Relaxed crystal structures

V3Co2N (P4132), relaxed in PBEsol:
{"group": "P4_132", "cell": {"a": 6.324}, "sites": [["Co", "8c", 0.0722, 0.0722, 0.0722], ["V", "12d", 0.125, 0.2063, 0.4563], ["N", "4a", 0.375, 0.375, 0.375]]}

Co3SbN (Fd-3m), relaxed in PBEsol:
{"group": "Fd-3m", "origin": 2, "cell": {"a": 9.857}, "sites": [["Co", "48f", 0.3158, 0.125, 0.125], ["N", "16c", 0, 0, 0], ["Sb", "16d", 0.5, 0.5, 0.5]]}

Co3NTe (Fd-3m), relaxed in PBEsol:
{"group": "Fd-3m", "origin": 2, "cell": {"a": 9.887}, "sites": [["Co", "48f", 0.3162, 0.125, 0.125], ["N", "16c", 0, 0, 0], ["Te", "16d", 0.5, 0.5, 0.5]]}

Co3Ni3N2 (P321), relaxed in PBEsol:
{"group": "P321", "cell": {"a": 4.479, "c": 4.289}, "sites": [["Co", "3e", 0.3259, 0, 0], ["Ni", "3f", 0.6737, 0, 0.5], ["N", "2d", "1/3", "2/3", 0.2395]]}

Co3NSe (Fd-3m), relaxed in PBEsol:
{"group": "Fd-3m", "origin": 2, "cell": {"a": 9.649}, "sites": [["Co", "48f", 0.3246, 0.125, 0.125], ["N", "16c", 0, 0, 0], ["Se", "16d", 0.5, 0.5, 0.5]]}
